Relaxed structures: R-3 MnTiO3(0001) on R-3m GeSb2Te4(0001)

3 cells of MnTiO3(0001) on 4 of GeSb2Te4(0001), with [01-10] along [1-210]; the film is strained by −3.8% and −3.8% in the plane and +2.0% along its normal. The learned potential PET-MAD placed the film on the substrate, for up to three pairs of terminations. DFT then relaxed up to 6 Å on each side of the interface, with the rest of the substrate held and the rest of the film rigid, and the same atoms of each slab alone.

The interface (8 Ge, 24 Mn, 72 O, 16 Sb, 32 Te and 24 Ti atoms), relaxed in r2SCAN+rVV10:
176
Lattice="8.5197 0 0 -4.2598 7.3783 0 0 0 60.48" pbc="T T F"
Te 0.002 2.46 7.907
Te 4.262 2.46 7.907
Te -2.128 6.149 7.907
Te 2.132 6.149 7.907
Sb 2.136 1.232 9.606
Sb 6.395 1.232 9.606
Sb 0.006 4.921 9.606
Sb 4.265 4.921 9.606
Te 0.001 0.002 11.617
Te 4.261 0.002 11.617
Te -2.129 3.692 11.617
Te 2.131 3.692 11.617
Ge 0 2.459 13.273
Ge 4.26 2.459 13.273
Ge -2.13 6.149 13.273
Ge 2.13 6.149 13.273
Te 2.13 1.23 14.962
Te 6.39 1.23 14.962
Te 0 4.919 14.962
Te 4.26 4.919 14.962
Sb 0 0 16.971
Sb 4.26 0 16.971
Sb -2.13 3.689 16.971
Sb 2.13 3.689 16.971
Te 0 2.459 18.67
Te 4.26 2.459 18.67
Te -2.13 6.149 18.67
Te 2.13 6.149 18.67
Te 2.13 1.23 21.626
Te 6.39 1.23 21.626
Te 0 4.919 21.626
Te 4.26 4.919 21.626
Sb 0 0 23.326
Sb 4.26 0 23.326
Sb -2.13 3.689 23.326
Sb 2.13 3.689 23.326
Te 0 2.459 25.334
Te 4.26 2.459 25.334
Te -2.13 6.149 25.334
Te 2.13 6.149 25.334
Ge 2.13 1.23 27.023
Ge 6.39 1.23 27.023
Ge 0 4.919 27.023
Ge 4.26 4.919 27.023
Te 4.282 0.012 28.725
Te -2.11 3.679 28.722
Te 2.124 3.671 28.723
Te -4.234 7.352 28.72
Sb 4.257 2.353 30.683
Sb 0.071 2.535 30.674
Sb -2.243 6.198 30.669
Sb 2.119 6.152 30.74
Te 6.369 1.196 32.423
Te 0.047 4.883 32.424
Te 4.278 4.952 32.416
Te 2.15 1.214 32.46
Mn 4.968 1.18 34.872
Mn 0.716 3.661 34.875
Mn 4.953 6.116 34.88
O 0.746 1.892 35.654
O 3.422 2.038 35.655
O 6.451 2.119 35.71
O 5.024 4.359 35.71
O -0.842 4.476 35.708
O 2.23 4.577 35.654
O 0.744 6.789 35.653
O -2.048 7.027 35.654
O 3.401 6.971 35.656
Ti 7.804 1.198 36.545
Ti 3.549 3.651 36.544
Ti -0.717 6.107 36.544
Ti 2.126 1.192 36.945
Ti 6.384 3.651 36.989
Ti 2.125 6.112 36.951
O 3.45 0.26 37.908
O 6.538 0.343 37.922
O 0.656 0.511 37.907
O -0.807 2.706 37.944
O 2.271 2.806 37.908
O 4.902 2.975 37.944
O 3.442 5.174 37.92
O -1.979 5.274 37.944
O 0.655 5.438 37.919
Mn 4.965 1.186 38.9
Mn 0.709 3.656 38.9
Mn 4.958 6.114 38.9
Mn 7.804 1.19 39.475
Mn 3.541 3.652 39.475
Mn -0.716 6.112 39.475
O 3.617 1.897 40.512
O 6.244 2.004 40.512
O 0.763 2.135 40.513
O -0.643 4.356 40.512
O 1.985 4.463 40.512
O 5.023 4.594 40.513
O 3.617 6.816 40.512
O -2.275 6.923 40.512
O 0.763 7.053 40.513
Ti 2.122 1.192 41.362
Ti 6.381 3.651 41.362
Ti 2.122 6.111 41.362
Ti 4.962 1.192 41.913
Ti 0.702 3.651 41.913
Ti 4.962 6.111 41.913
O 6.319 0.249 42.764
O 0.839 0.381 42.763
O 3.465 0.487 42.762
O 2.059 2.708 42.764
O 5.099 2.84 42.763
O -0.795 2.946 42.762
O -2.201 5.168 42.764
O 0.839 5.3 42.763
O 3.465 5.405 42.762
Mn 7.801 1.192 43.748
Mn 3.541 3.652 43.748
Mn -0.719 6.111 43.748
Mn 2.122 1.192 44.338
Mn 6.382 3.651 44.338
Mn 2.122 6.111 44.338
O 6.457 1.897 45.323
O 0.565 2.004 45.323
O 3.603 2.135 45.324
O 2.197 4.356 45.323
O 4.824 4.463 45.323
O -0.657 4.594 45.324
O -2.063 6.816 45.323
O 0.565 6.923 45.323
O 3.603 7.053 45.324
Ti 4.962 1.192 46.173
Ti 0.702 3.651 46.173
Ti 4.962 6.111 46.173
Ti 7.802 1.192 46.724
Ti 3.542 3.651 46.724
Ti -0.718 6.111 46.724
O 0.639 0.249 47.574
O 3.679 0.381 47.574
O 6.305 0.487 47.573
O 4.899 2.708 47.574
O -0.581 2.84 47.574
O 2.045 2.946 47.573
O 0.639 5.168 47.574
O 3.679 5.3 47.574
O -2.215 5.405 47.573
Mn 2.121 1.193 48.547
Mn 6.381 3.652 48.547
Mn 2.121 6.112 48.547
Mn 4.961 1.192 49.048
Mn 0.702 3.652 49.048
Mn 4.961 6.111 49.048
O 0.764 1.9 50.028
O 3.414 2.014 50.027
O 6.447 2.122 50.028
O 5.024 4.36 50.028
O -0.846 4.473 50.027
O 2.187 4.582 50.028
O 0.765 6.819 50.028
O 3.414 6.933 50.027
O -2.072 7.041 50.028
Ti 7.802 1.191 50.917
Ti 3.542 3.65 50.917
Ti -0.718 6.109 50.917
Ti 2.123 1.19 51.407
Ti 6.383 3.65 51.407
Ti 2.123 6.109 51.407
O 3.415 0.236 52.276
O 6.566 0.328 52.275
O 0.648 0.549 52.275
O -0.845 2.695 52.276
O 2.306 2.787 52.275
O 4.908 3.009 52.275
O -1.954 5.247 52.275
O 3.415 5.155 52.276
O 0.648 5.468 52.275
Mn 4.963 1.19 52.72
Mn 0.703 3.65 52.72
Mn 4.963 6.109 52.72

The strained slab of R-3 MnTiO3(0001) alone (24 Mn, 72 O and 24 Ti atoms), relaxed in r2SCAN+rVV10:
120
Lattice="8.5197 0 0 -4.2598 7.3783 0 0 0 30.72" pbc="T T F"
Mn 4.964 1.19 6.383
Mn 0.704 3.65 6.382
Mn 4.964 6.109 6.382
O 0.752 1.83 6.948
O 3.364 2.059 6.949
O 6.515 2.141 6.948
O 5.011 4.289 6.949
O -0.896 4.518 6.949
O 2.256 4.601 6.948
O 0.752 6.749 6.948
O 3.364 6.978 6.949
O -2.004 7.06 6.949
Ti 7.804 1.19 7.865
Ti 3.544 3.65 7.865
Ti -0.716 6.109 7.865
Ti 2.124 1.19 8.275
Ti 6.383 3.65 8.275
Ti 2.124 6.109 8.275
O 3.462 0.262 9.213
O 6.518 0.354 9.213
O 0.65 0.496 9.213
O -0.797 2.721 9.213
O 2.259 2.814 9.213
O 4.91 2.955 9.213
O 3.462 5.181 9.213
O -2.001 5.273 9.213
O 0.65 5.415 9.213
Mn 4.964 1.191 10.244
Mn 0.704 3.65 10.244
Mn 4.964 6.11 10.244
Mn 7.803 1.192 10.805
Mn 3.544 3.651 10.805
Mn -0.716 6.111 10.805
O 3.619 1.897 11.829
O 6.246 2.004 11.829
O 0.765 2.135 11.83
O -0.641 4.357 11.829
O 1.987 4.464 11.829
O 5.025 4.594 11.83
O 3.619 6.816 11.829
O -2.273 6.923 11.829
O 0.765 7.054 11.83
Ti 2.124 1.192 12.679
Ti 6.384 3.652 12.679
Ti 2.124 6.111 12.679
Ti 4.964 1.192 13.231
Ti 0.704 3.652 13.231
Ti 4.964 6.111 13.231
O 6.321 0.249 14.081
O 0.841 0.381 14.08
O 3.467 0.487 14.079
O 2.061 2.709 14.081
O 5.101 2.84 14.08
O -0.793 2.946 14.079
O -2.199 5.168 14.081
O 0.841 5.3 14.08
O 3.467 5.406 14.079
Mn 7.803 1.193 15.066
Mn 3.543 3.652 15.066
Mn -0.716 6.112 15.066
Mn 2.124 1.192 15.655
Mn 6.384 3.652 15.655
Mn 2.124 6.111 15.655
O 6.459 1.897 16.64
O 0.567 2.004 16.64
O 3.605 2.135 16.641
O 2.199 4.357 16.64
O 4.827 4.464 16.64
O -0.655 4.594 16.641
O -2.061 6.816 16.64
O 0.567 6.923 16.64
O 3.605 7.054 16.641
Ti 4.964 1.192 17.49
Ti 0.704 3.652 17.49
Ti 4.964 6.111 17.49
Ti 7.804 1.192 18.042
Ti 3.544 3.652 18.042
Ti -0.716 6.111 18.042
O 0.641 0.249 18.892
O 3.681 0.381 18.891
O 6.307 0.487 18.89
O 4.901 2.709 18.892
O -0.579 2.84 18.891
O 2.047 2.946 18.89
O 0.641 5.168 18.892
O 3.681 5.3 18.891
O -2.213 5.406 18.89
Mn 2.123 1.193 19.864
Mn 6.383 3.653 19.864
Mn 2.123 6.112 19.864
Mn 4.963 1.193 20.365
Mn 0.704 3.652 20.365
Mn 4.963 6.112 20.365
O 0.767 1.901 21.346
O 3.416 2.014 21.345
O 6.449 2.123 21.346
O 5.026 4.36 21.346
O -0.844 4.474 21.345
O 2.19 4.582 21.346
O 0.767 6.819 21.346
O 3.416 6.933 21.345
O -2.07 7.041 21.346
Ti 7.804 1.191 22.234
Ti 3.544 3.65 22.234
Ti -0.716 6.11 22.234
Ti 2.125 1.191 22.724
Ti 6.385 3.65 22.724
Ti 2.125 6.11 22.724
O 3.417 0.236 23.594
O 6.568 0.328 23.593
O 0.65 0.55 23.592
O -0.843 2.696 23.594
O 2.308 2.788 23.593
O 4.91 3.009 23.592
O -1.952 5.247 23.593
O 3.417 5.155 23.594
O 0.65 5.469 23.592
Mn 4.965 1.191 24.038
Mn 0.706 3.65 24.038
Mn 4.965 6.11 24.038
